Relaxed structures: amorphous SiO2/HfO2 with an oxide layer of 75% Mo and 25% Ac

Each slab has the added oxide between SiO2 below and HfO2 above. Learned potentials melted, quenched and relaxed it. DFT then relaxed only its middle, for up to 12 steps.

A slab (Ac2Hf24Mo6O117Si24), relaxed in r2SCAN:
173
Lattice="10.5 0 0 0 10.5 0 0 0 30" pbc="T T F"
O 1.002 2.716 5.011
O 2.278 7.878 5.033
O 2.104 0.169 5.074
O 9.487 4.816 5.128
O 1.642 5.239 5.14
O 3.65 2.209 5.276
O 10.461 9.365 5.335
Si 2.14 1.703 5.626
Si 0.465 4.179 5.553
Si 1.547 9.244 5.615
O 4.192 6.049 5.718
Si 2.596 6.413 5.738
O 9.032 7.354 5.719
O 7.857 9.764 5.682
O 6.905 5.936 5.776
O 5.622 3.816 5.875
O 6.033 1.217 6.048
Si 8.516 5.862 5.989
Si 9.152 8.893 6.147
Si 4.952 2.414 6.224
Si 5.515 5.344 6.391
Si 6.982 0.121 6.75
O 0.287 3.91 7.143
O 1.738 9.137 7.218
O 2.01 1.713 7.262
O 2.138 6.531 7.293
O 8.753 5.523 7.553
O 6.092 9.52 7.58
O 8.085 0.843 7.734
O 4.447 2.524 7.774
O 9.304 9.105 7.782
O 5.449 5.414 8.027
O 3.814 0.083 8.142
Si 2.284 7.912 8.115
Si 9.769 4.477 8.243
Si 3.244 1.565 8.304
O 3.886 8.082 8.364
Si 4.805 9.402 8.551
Si 8.883 10.333 8.712
O 8.959 3.27 8.971
O 0.145 5.197 9.374
O 10.134 0.409 9.522
Si 6.065 5.825 9.541
O 1.567 7.755 9.541
O 6.871 7.291 9.693
O 2.817 1.988 9.785
O 7.852 9.772 9.818
O 7.054 4.638 9.989
O 5.297 9.389 10.075
Si 8.172 3.541 10.378
Si 6.745 8.748 10.411
O 5.029 6.007 10.789
Si 0.207 4.82 10.949
O 7.601 2.159 10.988
Si 10.446 0.043 11.084
Si 1.145 7.688 11.096
Si 2.091 2.264 11.213
O 1.352 3.705 11.187
O 0.174 8.961 11.305
O 9.261 4.217 11.392
O 1.128 1.009 11.508
O 0.493 6.282 11.593
O 5.027 3.705 11.77
O 9.166 0.361 11.998
O 6.949 9.242 11.979
Mo 7.315 0.614 12.104
O 5.52 1.137 12.065
O 2.398 7.893 12.078
Si 5.082 5.245 12.265
O 3.115 2.197 12.438
Si 4.688 2.43 12.705
O 3.645 5.743 12.986
Si 3.309 7.282 13.245
O 4.561 8.352 13.344
O 6.141 5.461 13.429
O 2.672 10.428 13.745
O 7.475 0.952 13.764
O 0.441 3.351 14.013
O 5.048 2.678 14.222
Mo 3.725 9.504 14.627
O 5.328 10.411 14.675
O 2.793 7.715 14.781
O 8.221 9.407 15.472
Mo 1.026 3.305 15.598
Mo 6.898 0.067 15.711
Ac 5.662 4.478 15.657
O 2.122 4.662 15.857
O 1.689 1.654 15.998
O 7.52 1.614 16.208
O 0.62 8.565 16.307
O 3.354 10.034 16.439
O 8.803 7.131 16.492
O 3.938 2.59 16.767
O 10.141 3.446 16.766
Mo 9.539 8.761 16.917
O 7.668 3.987 16.975
O 6.14 10.039 17.169
Mo 3.117 1.194 17.333
O 9.581 0.116 17.391
O 4.873 6.258 17.357
Ac 2.453 6.821 17.401
Hf 8.965 5.383 17.614
Hf 8.676 2.256 17.886
O 0.345 5.755 18.265
O 4.296 1.019 18.689
O 1.836 1.274 18.691
O 9.683 8.4 18.703
O 7.654 6.198 18.799
O 7.213 1.279 18.935
O 4.418 8.576 18.934
O 1.756 8.736 19.032
Hf 5.665 6.881 19.106
O 9.023 3.972 19.223
O 6.98 8.564 19.235
O 2.615 5.027 19.26
Hf 5.7 10.144 19.422
Hf 0.307 10.195 19.418
O 9.795 1.565 19.503
O 5.675 4.916 19.869
Hf 0.705 5.124 20.174
Hf 7.662 4.893 20.54
Hf 8.443 7.995 20.569
Hf 3.022 8.496 20.584
Hf 8.202 1.231 20.732
Hf 2.957 1.492 20.652
O 9.44 6.215 20.708
O 4.234 6.853 20.683
O 9.344 9.864 20.749
Hf 3.83 4.808 20.79
O 4.107 10.256 20.828
O 4.252 2.871 20.883
O 1.513 3.315 21.063
O 1.596 6.656 21.114
O 1.528 10.322 21.068
O 6.778 10.329 21.127
O 7.256 3.032 21.155
O 6.898 6.773 21.168
O 8.071 1.419 22.746
O 8.074 4.926 22.749
O 2.824 1.423 22.758
O 2.827 4.921 22.765
O 2.824 8.416 22.758
O 8.072 8.418 22.753
O 0.299 1.422 22.948
O 5.544 1.412 22.946
O 0.299 8.42 22.946
O 0.3 4.918 22.952
O 5.549 4.915 22.955
O 5.547 8.412 22.952
Hf 1.417 3.17 23.247
Hf 6.66 3.164 23.23
Hf 1.418 6.669 23.243
Hf 6.666 6.665 23.24
Hf 1.415 10.169 23.238
Hf 6.661 10.165 23.235
Hf 4.08 1.411 24.343
Hf 9.327 1.419 24.332
Hf 4.083 4.912 24.348
Hf 9.327 4.918 24.335
Hf 4.08 8.411 24.343
Hf 9.33 8.419 24.335
O 2.788 3.164 24.721
O 8.035 3.171 24.698
O 2.788 6.671 24.72
O 8.037 6.67 24.714
O 2.788 10.168 24.709
O 8.036 10.175 24.704
O 5.231 3.159 24.765
O 10.475 3.167 24.767
O 5.231 6.661 24.77
O 10.477 6.671 24.761
O 5.231 10.161 24.768
O 10.477 10.169 24.761

A slab (Ac2Hf24Mo6O117Si24), relaxed in r2SCAN:
173
Lattice="10.5 0 0 0 10.5 0 0 0 31" pbc="T T F"
O 3.56 4.599 5.388
O 1.228 3.155 5.591
O 6.222 5.467 5.642
O 5.62 2.829 5.715
O 1.014 5.761 5.741
O 0.452 0.403 5.986
Si 5.069 4.354 6.035
Si 2.032 4.522 6.04
O 6.392 0.08 6.099
O 8.871 6.285 6.056
O 6.923 8.059 6.164
O 0.21 8.219 6.246
Si 7.275 6.494 6.397
Si 10.4 6.647 6.542
Si 0.953 1.858 6.552
Si 6.131 1.59 6.666
Si 10.399 9.663 6.918
Si 7.186 9.444 6.978
O 8.786 9.761 7.089
O 2.431 1.623 7.162
O 7.603 1.926 7.226
O 10.278 2.245 7.606
O 4.848 4.446 7.641
O 2.263 4.556 7.652
O 5.017 1.381 7.82
O 8.531 4.134 7.981
O 7.056 6.276 7.989
Si 8.781 2.547 8.113
O 0.083 6.417 8.152
Si 3.51 1.493 8.354
O 0.661 9.747 8.364
O 6.623 9.384 8.513
Si 3.548 4.322 8.611
Si 7.683 5.137 8.92
O 3.064 0.186 9.163
O 3.448 2.837 9.258
Si 1.302 5.809 9.272
O 3.039 5.608 9.48
O 8.621 2.052 9.612
Si 1.484 10.396 9.629
O 6.603 4.464 9.931
O 8.714 5.968 9.875
O 0.802 4.472 10.074
Si 6.567 9.38 10.121
O 0.889 1.234 10.318
O 1.22 7.003 10.328
O 6.966 0.34 10.708
O 7.364 8.114 10.726
O 5.046 9.173 10.653
O 1.24 9.378 10.859
Si 8.016 1.541 11.02
Si 8.302 6.862 11.154
Si 0.669 7.992 11.43
Si 1.153 4.108 11.632
Si 6.761 4.324 11.575
O 9.615 7.636 11.747
O 9.207 0.84 11.835
O 7.442 2.859 11.788
Si 0.26 1.34 11.864
O 2.709 3.68 11.926
O 0.166 2.949 12.091
O 7.529 5.713 12.066
Si 4.455 9.659 12.051
O 3.862 0.583 12.315
O 5.303 4.243 12.251
O 0.865 5.375 12.628
O 3.411 6.034 12.734
Si 3.83 4.462 12.812
O 1.463 7.883 12.87
O 1.014 0.616 13.044
O 4.244 8.657 13.227
Si 1.94 6.396 13.286
O 6.719 0.33 13.849
O 3.657 4.106 14.424
Ac 2.603 10.197 14.35
O 7.144 3.907 14.579
O 1.982 6.188 14.906
O 0.574 8.878 15.287
Mo 6.979 0.222 15.498
O 8.158 9.212 15.579
O 8.348 1.485 15.794
O 5.214 9.861 15.824
Mo 2.731 4.81 15.95
Mo 7.667 3.305 16.062
O 6.019 1.754 16.226
O 1.734 1.181 16.308
Mo 9.778 8.765 16.41
O 9.081 4.204 16.466
O 1.25 4.057 16.606
O 3.46 3.165 16.908
O 9.829 7.181 17.087
O 3.498 5.754 17.162
O 5.677 7.461 17.216
O 6.543 3.977 17.406
Mo 5.156 9.025 17.518
O 10.145 9.97 17.645
Mo 1.869 2.148 17.733
Hf 5.113 2.506 17.841
O 3.38 9.024 17.895
O 6.792 9.99 17.854
O 0.113 2.248 18.127
O 3.545 1.168 18.27
Ac 10.264 5.002 18.647
O 2.057 3.669 19.211
O 4.968 3.848 19.443
O 8.198 6.486 19.433
O 1.617 1.157 19.54
O 5.723 1.46 19.468
O 8.329 3.871 19.483
O 1.797 6.364 19.521
Hf 10.232 0.23 19.58
O 8.503 1.256 19.599
O 5.119 9.334 19.571
O 5.039 6.381 19.661
Hf 6.767 5.078 19.828
Hf 3.103 10.174 19.79
Hf 3.372 5.139 19.913
O 1.224 9.249 20.012
Hf 7.007 10.36 19.956
O 8.908 9.274 20.084
O 10.428 3.657 21.048
Hf 5.118 2.485 21.146
Hf 1.599 2.596 21.099
Hf 8.6 2.654 21.073
Hf 1.637 7.577 21.078
Hf 8.458 7.576 21.066
Hf 5.093 7.758 21.125
O 3.349 8.8 21.272
O 6.795 8.834 21.33
O 3.44 1.064 21.398
O 3.333 3.688 21.412
O 6.753 3.692 21.378
O 10.373 1.115 21.501
O 10.302 6.769 21.509
O 6.827 1.105 21.626
O 3.328 6.328 21.604
O 6.806 6.305 21.577
O 1.581 2.272 23.227
O 5.084 2.275 23.224
O 8.575 2.278 23.229
O 1.597 7.521 23.22
O 5.091 7.524 23.22
O 8.583 7.526 23.227
O 1.589 4.994 23.42
O 5.09 4.996 23.423
O 8.589 5 23.43
O 1.586 10.246 23.416
O 5.09 10.249 23.415
O 8.588 10.248 23.419
Hf 3.338 0.863 23.705
Hf 6.838 0.867 23.707
Hf 10.337 0.862 23.71
Hf 3.341 6.112 23.707
Hf 6.838 6.115 23.712
Hf 10.342 6.109 23.71
Hf 1.587 3.525 24.813
Hf 5.086 3.526 24.812
Hf 8.585 3.526 24.817
Hf 1.592 8.774 24.805
Hf 5.09 8.777 24.805
Hf 8.589 8.778 24.81
O 3.336 2.232 25.18
O 6.83 2.233 25.185
O 10.331 2.23 25.183
O 3.335 4.675 25.238
O 6.836 4.676 25.242
O 10.341 4.672 25.242
O 3.345 7.482 25.178
O 6.835 7.485 25.184
O 10.346 7.48 25.177
O 3.339 9.925 25.23
O 6.841 9.927 25.233
O 10.339 9.921 25.236

A slab (Ac2Hf24Mo6O117Si24), relaxed in r2SCAN:
173
Lattice="10.5 0 0 0 10.5 0 0 0 31" pbc="T T F"
O 8.038 7.598 5.449
O 1.297 8.131 5.535
O 9.515 9.741 5.472
O 1.598 0.231 5.699
O 1.614 5.299 5.652
O 8.597 4.931 5.835
O 2.584 2.646 5.949
O 6.602 9.758 5.928
Si 0.568 9.525 6.032
Si 8.099 9.102 6.079
O 4.185 0.449 6.41
O 0.085 3.268 6.447
Si 8.619 6.443 6.413
Si 1.216 6.733 6.375
Si 2.69 1.112 6.532
Si 1.607 3.85 6.457
O 10.165 6.702 6.815
Si 9.147 3.828 6.91
O 7.977 2.748 7.076
Si 5.559 10.349 7.068
O 2.138 6.81 7.711
O 8.351 9.051 7.691
O 0.426 9.484 7.659
O 6.371 1.012 7.815
O 7.773 6.522 7.786
O 2.039 4.202 7.975
O 2.243 1.185 8.101
O 9.152 0.88 8.276
Si 7.746 1.691 8.272
O 5.19 9.317 8.3
O 9.245 4.48 8.419
Si 9.56 9.828 8.446
Si 2.451 5.575 8.723
O 6.657 4.666 9.046
Si 8.066 5.465 8.966
O 4.051 5.562 8.969
Si 2.896 1.347 9.583
O 4.522 1.238 9.684
Si 5.473 5.656 9.716
O 6.005 7.211 9.67
Si 5.304 8.677 9.762
O 7.253 1.793 9.882
O 9.61 9.475 10.012
O 1.631 5.766 10.096
O 2.523 2.759 10.271
O 8.648 6.158 10.284
O 2.165 0.174 10.428
Si 5.925 0.975 10.484
O 3.886 8.422 10.505
O 6.17 9.84 10.54
O 5.419 5.296 11.287
O 0.094 2.886 11.421
Si 1.661 2.924 11.649
Si 9.478 9.57 11.62
Si 1.58 5.764 11.722
Si 9.066 6.485 11.788
Si 1.888 0.117 12.023
O 5.702 1.425 12.036
O 9.202 8.057 12.129
Si 3.596 8.175 12.114
O 10.493 5.857 12.177
O 0.335 10.186 12.249
O 7.314 3.74 12.288
O 2.124 4.351 12.297
O 2.464 6.997 12.261
O 8.273 10.368 12.32
Si 6.482 5.047 12.492
O 2.07 1.625 12.597
O 7.694 6.218 12.673
O 2.877 9.541 12.687
O 4.991 7.924 12.828
Ac 8.926 2.196 12.875
O 5.577 5.232 13.827
Ac 7.007 8.553 13.797
Mo 5.482 1.442 13.921
O 4.102 2.237 14.466
O 5.49 10.281 14.513
O 6.927 2.163 14.613
O 9.764 2.085 15.281
O 9.149 8.776 15.321
Si 5.653 5.406 15.413
O 7.268 5.482 15.753
O 5.035 6.834 15.949
O 4.898 4.186 16.152
O 0.341 6.782 16.373
Mo 8.973 1.969 16.832
Mo 9.742 8.003 16.79
O 8.149 0.502 16.983
O 7.834 3.415 17.147
O 2.819 8.256 17.195
O 2.538 2.989 17.347
O 8.263 7.074 17.456
Mo 7.788 5.251 17.595
Mo 4.169 7.37 17.604
Mo 3.987 3.72 17.736
O 3.523 5.611 17.793
O 10.187 2.139 18.141
O 5.364 8.615 18.13
O 10.447 9.034 18.055
O 5.089 2.357 18.195
O 6.209 5.428 18.32
O 9.148 4.982 18.737
O 3.932 3.994 19.732
O 4.134 7.19 19.744
O 1.496 0.217 19.982
O 4.214 0.205 19.974
O 9.47 0.193 20.017
O 6.701 0.267 19.996
O 1.095 3.778 20.039
O 1.424 7.211 19.967
O 9.434 7.322 20.01
Hf 0.246 1.81 20.104
Hf 5.402 1.884 20.192
O 6.521 3.733 20.173
Hf 0.138 5.637 20.218
O 6.618 7.231 20.195
Hf 0.115 9.005 20.238
Hf 5.43 9.027 20.214
Hf 5.397 5.532 20.397
O 9.169 2.256 21.31
Hf 2.835 0.232 21.484
Hf 8.056 0.254 21.489
Hf 2.643 3.772 21.454
O 9.142 5.347 21.538
Hf 2.768 7.255 21.475
Hf 8.074 7.29 21.538
O 3.903 2.112 21.571
Hf 7.881 3.738 21.619
O 3.96 8.913 21.671
O 3.894 5.503 21.753
O 9.201 9.015 21.797
O 1.408 1.979 21.924
O 1.355 5.532 21.946
O 1.424 8.984 21.927
O 6.688 9.066 21.944
O 6.671 1.94 21.997
O 6.636 5.504 22.038
O 2.552 0.251 23.635
O 7.802 0.251 23.64
O 2.55 3.751 23.637
O 7.802 3.751 23.641
O 7.804 7.25 23.64
O 2.552 7.251 23.634
O 0.023 0.251 23.828
O 5.274 0.251 23.832
O 5.272 3.749 23.831
O 0.022 3.752 23.832
O 5.276 7.25 23.831
O 0.023 7.251 23.831
Hf 1.138 2.002 24.119
Hf 6.389 2.001 24.124
Hf 1.137 5.502 24.118
Hf 6.389 5.499 24.122
Hf 1.139 9.001 24.116
Hf 6.39 9 24.121
Hf 3.802 0.249 25.221
Hf 9.055 0.249 25.223
Hf 3.801 3.748 25.222
Hf 9.052 3.75 25.226
Hf 3.802 7.249 25.219
Hf 9.053 7.251 25.224
O 2.507 2.002 25.594
O 4.949 2 25.649
O 7.758 2.003 25.599
O 10.2 1.999 25.645
O 2.506 5.505 25.593
O 4.947 5.498 25.644
O 7.756 5.502 25.598
O 10.199 5.501 25.646
O 2.507 9.004 25.591
O 4.949 8.999 25.644
O 7.758 9.003 25.597
O 10.2 9.001 25.644

A slab (Ac2Hf24Mo6O117Si24), relaxed in r2SCAN:
173
Lattice="10.5 0 0 0 10.5 0 0 0 31" pbc="T T F"
O 3.55 8.438 5.335
O 6.117 7.909 5.397
O 0.806 8.001 5.529
O 8.722 7.001 5.568
O 2.307 5.9 5.776
O 5.354 0.035 5.994
O 6.654 5.325 6.037
Si 2.321 7.546 5.957
Si 4.986 8.916 6.022
Si 7.18 6.887 6.127
O 6.625 2.439 6.399
Si 10.06 7.42 6.434
Si 6.469 0.862 6.919
O 7.717 10.283 6.863
O 0.992 3.598 6.97
Si 6.401 3.985 6.98
Si 1.484 5.181 7.025
O 0.138 6.085 7.194
O 4.889 4.062 7.549
O 9.618 8.591 7.485
O 7.299 7.582 7.613
O 2.421 7.739 7.572
O 4.834 8.659 7.628
Si 8.091 9.01 7.85
O 7.447 4.266 8.179
Si 1.266 2.675 8.305
O 2.571 5.163 8.251
O 0.709 1.144 8.417
Si 3.432 8.661 8.422
O 2.777 10.134 8.415
O 6.251 1.048 8.544
O 2.889 2.609 8.496
Si 3.678 4.028 8.616
O 7.642 9.443 9.335
Si 1.561 0.041 9.361
O 0.721 3.707 9.508
Si 7.974 4.414 9.678
O 9.23 5.431 9.797
O 0.802 9.172 9.84
Si 6.65 0.128 9.853
O 3.197 8.063 9.935
O 8.5 2.927 9.992
O 4.092 4.158 10.159
Si 0.215 5.053 10.336
O 1.052 6.46 10.337
O 5.195 10.11 10.403
Si 1.668 7.948 10.574
O 2.426 0.542 10.659
O 6.858 4.822 10.793
O 7.552 0.807 11.031
Si 3.963 0.312 11.236
O 4.528 1.807 11.428
Si 8.462 2.11 11.377
Si 3.901 3.29 11.524
O 10.057 1.935 11.752
O 2.325 3.122 11.887
O 0.149 4.494 11.875
O 1.746 8.305 12.153
Si 0.717 3.024 12.287
Si 6.585 4.249 12.302
O 7.594 2.973 12.47
O 4.978 4.008 12.523
O 3.766 9.964 12.598
Si 2.436 9.284 13.263
O 6.959 5.34 13.452
O 1.446 0.025 13.672
O 0.771 2.641 13.848
O 5.821 7.948 14.32
Si 1.235 1.309 14.631
O 2.841 8.438 14.572
Mo 6.047 6.281 14.799
O 2.655 1.717 15.354
O 4.569 5.545 15.351
O 8.083 0.383 15.683
O 0.196 1.006 15.795
O 1.626 6.596 15.926
O 6.359 2.826 16.083
O 6.949 6.495 16.264
O 10.39 4.542 16.353
Ac 6.484 9.356 16.395
Si 9.291 0.947 16.539
Mo 2.659 8.178 16.499
O 9.88 8.596 16.475
O 2.169 9.79 16.717
O 4.401 7.933 16.876
O 4.626 0.378 16.994
Mo 3.322 1.524 17.068
O 8.944 2.483 17.079
Mo 0.725 5.681 17.262
Mo 7.192 2.726 17.546
O 4.051 3.043 17.481
O 9.421 0.11 17.953
Ac 4.449 5.522 18.032
O 9.983 6.667 18.062
Mo 9.509 8.732 18.133
O 2.182 7.494 18.175
O 6.813 1.167 18.345
O 1.868 4.72 18.327
O 7.745 8.27 18.336
O 2.174 1.207 18.362
O 6.821 4.289 18.384
O 0.258 8.877 19.472
O 5.825 6.227 20.04
O 0.658 2.748 20.224
O 8.36 2.714 20.212
O 3.224 6.127 20.196
O 5.795 9.663 20.158
O 5.895 2.713 20.34
O 3.189 2.8 20.305
O 0.681 6.133 20.338
O 2.844 9.709 20.319
O 8.325 9.703 20.34
O 8.327 6.205 20.371
Hf 1.861 7.813 20.392
Hf 1.97 1.141 20.45
Hf 7.071 7.955 20.54
Hf 6.996 0.926 20.55
Hf 1.778 4.422 20.591
Hf 7.105 4.451 20.576
O 0.346 0.735 21.617
Hf 9.706 2.656 21.7
Hf 4.405 9.672 21.712
Hf 4.52 2.729 21.816
Hf 4.495 6.215 21.789
Hf 9.752 6.183 21.791
Hf 9.663 9.631 21.821
O 0.394 8.032 21.902
O 5.572 0.885 22.008
O 5.643 4.53 22.014
O 5.615 7.94 21.983
O 0.331 4.398 22.06
O 3.077 1.009 22.192
O 8.324 0.976 22.217
O 8.346 4.394 22.218
O 3.08 4.487 22.235
O 3.08 7.881 22.153
O 8.311 7.944 22.234
O 4.217 2.7 23.895
O 9.466 2.698 23.893
O 4.218 6.189 23.893
O 9.466 6.195 23.893
O 4.22 9.69 23.889
O 9.472 9.692 23.893
O 1.687 2.693 24.084
O 6.937 2.695 24.087
O 1.688 6.192 24.084
O 6.938 6.193 24.09
O 1.692 9.693 24.091
O 6.943 9.691 24.081
Hf 2.804 0.945 24.374
Hf 8.055 0.945 24.369
Hf 2.807 4.444 24.376
Hf 8.056 4.444 24.375
Hf 2.807 7.942 24.371
Hf 8.058 7.942 24.375
Hf 0.218 2.693 25.478
Hf 5.469 2.693 25.48
Hf 0.22 6.192 25.479
Hf 5.469 6.191 25.481
Hf 0.219 9.692 25.48
Hf 5.472 9.69 25.473
O 4.172 0.945 25.845
O 9.42 0.947 25.846
O 4.176 7.943 25.843
O 1.363 0.945 25.903
O 6.614 0.94 25.894
O 1.367 4.441 25.901
O 6.617 4.44 25.905
O 4.173 4.45 25.854
O 9.424 4.45 25.851
O 1.369 7.94 25.901
O 6.619 7.944 25.902
O 9.426 7.945 25.85

A slab (Ac2Hf24Mo6O117Si24), relaxed in r2SCAN:
173
Lattice="10.5 0 0 0 10.5 0 0 0 31" pbc="T T F"
O 10.174 3.996 5.426
O 0.719 6.55 5.494
O 10.313 9.225 5.587
O 7.575 3.194 5.728
O 9.475 1.37 5.817
O 2.319 4.42 5.804
O 6.128 1.006 5.904
Si 9.132 2.937 6.134
O 4.923 3.544 6.079
Si 0.816 5 6.058
Si 0.765 8.012 6.197
O 4.152 6.164 6.346
O 2.261 8.677 6.258
Si 6.217 2.586 6.405
Si 10.264 0.127 6.471
O 5.412 8.695 6.481
Si 3.755 4.588 6.577
O 3.888 0.28 6.657
O 1.303 0.606 6.687
Si 5.433 10.312 6.798
Si 2.505 10.096 7.06
Si 4.936 7.294 7.223
O 9.269 3.171 7.738
O 0.504 5.069 7.656
O 6.242 6.45 7.67
O 0.287 7.834 7.742
O 9.679 10.195 7.934
O 6.409 2.52 8.03
O 3.454 4.271 8.141
O 8.171 8.088 8.091
O 6.099 10.469 8.281
Si 9.75 4.507 8.523
O 4.032 7.667 8.527
Si 9.619 8.668 8.492
O 8.523 5.543 8.65
Si 7.463 6.754 8.663
O 2.544 9.824 8.652
Si 6.594 1.3 9.091
O 8.102 1.046 9.597
Si 2.992 4.122 9.646
Si 3.445 8.744 9.551
O 2.013 2.809 9.766
O 10.165 4.073 10.007
O 9.967 8.624 10.062
O 6.964 7.239 10.167
O 4.402 4.086 10.423
O 4.88 8.881 10.357
O 5.761 1.649 10.455
O 2.152 5.289 10.463
Si 0.658 2.966 10.671
O 2.479 8.24 10.73
O 10.333 1.611 10.842
Si 8.796 1.17 11.057
Si 5.766 7.758 11.171
Si 10.002 9.09 11.608
O 5.228 6.279 11.675
O 8.889 10.241 11.797
O 7.858 2.149 11.946
Si 4.744 4.734 11.867
Si 6.226 2.073 11.975
O 1.11 3.529 12.118
Si 1.872 4.967 12.06
Si 2.444 8.932 12.221
O 0.933 9.536 12.23
O 3.555 10.127 12.329
O 5.721 3.562 12.469
O 9.528 7.848 12.523
O 5.895 8.645 12.568
O 3.348 4.812 12.712
O 0.905 6.006 12.801
O 5.749 0.883 12.976
Si 4.981 9.951 13.137
O 2.848 7.888 13.369
Mo 10.066 6.718 13.898
O 8.316 6.331 14.13
O 5.014 5.645 14.581
O 4.621 9.548 14.678
O 3.379 2.849 14.853
Hf 4.065 7.528 14.939
O 8.073 3.942 15.025
O 0.188 7.748 15.103
O 2.622 5.736 15.186
O 10.414 5.151 15.264
Hf 6.915 5.693 15.406
O 10.372 2.403 15.523
Mo 3.783 4.357 15.533
O 5.98 7.455 16.022
Mo 9.523 3.742 16.051
O 5.703 4.057 16.334
O 3.082 7.988 16.561
O 8.616 9.274 16.678
O 0.906 10.044 16.683
O 5.606 1.22 16.887
O 7.849 6.028 17.065
O 8.032 2.688 17.198
O 3.249 4.275 17.214
Ac 3.568 10.236 17.183
Ac 1.497 6.163 17.323
Mo 6.31 2.705 17.433
Mo 10.003 9.675 17.644
O 10.104 4.236 17.797
Hf 7.011 7.712 17.829
O 10.433 7.857 18.127
O 9.652 0.845 18.255
O 5.398 8.955 18.287
O 5.977 2.944 19.128
O 6.009 6.593 19.237
O 2.866 2.19 19.355
O 3.088 6.501 19.399
O 8.104 8.9 19.354
O 3.048 9.451 19.495
O 8.49 6.114 19.68
Hf 9.578 4.375 19.798
Hf 4.506 7.907 19.774
O 0.154 9.694 19.813
O 8.489 2.632 19.869
O 0.525 5.81 19.993
Hf 9.805 7.692 20.096
Hf 9.964 1.212 20.207
O 0.538 3.038 20.442
O 6.231 0.842 21.003
Mo 2.398 2.431 20.973
Hf 6.916 2.742 21.145
Hf 7.014 6.137 21.118
Hf 2.149 6.178 21.119
Hf 1.908 9.54 21.108
Hf 7.217 9.646 21.146
O 5.96 4.48 21.303
O 5.953 8.055 21.261
O 1.115 0.923 21.352
O 0.872 7.831 21.396
O 2.913 4.206 21.454
O 8.753 0.592 21.613
O 3.462 1.083 21.618
O 8.547 4.459 21.625
O 3.348 7.863 21.613
O 8.54 7.861 21.683
O 2.16 2.618 23.264
O 7.411 2.62 23.269
O 2.151 6.104 23.267
O 7.401 6.104 23.269
O 2.159 9.607 23.266
O 7.41 9.607 23.267
O 4.685 2.613 23.461
O 9.934 2.609 23.459
O 4.677 6.112 23.468
O 9.928 6.106 23.463
O 4.681 9.608 23.462
O 9.935 9.604 23.455
Hf 8.821 0.856 23.749
Hf 3.57 0.862 23.75
Hf 3.564 4.36 23.754
Hf 8.811 4.356 23.754
Hf 3.564 7.859 23.754
Hf 8.816 7.855 23.751
Hf 0.902 2.609 24.846
Hf 0.901 9.604 24.846
Hf 6.151 9.609 24.848
Hf 6.153 2.612 24.851
Hf 0.897 6.104 24.851
Hf 6.148 6.109 24.854
O 2.192 0.861 25.215
O 7.444 0.861 25.215
O 2.188 4.358 25.225
O 7.438 4.36 25.23
O 2.189 7.857 25.221
O 7.441 7.857 25.22
O 5.004 0.86 25.277
O 10.253 0.854 25.274
O 4.997 4.36 25.283
O 10.247 4.356 25.28
O 5 7.864 25.284
O 10.25 7.857 25.279
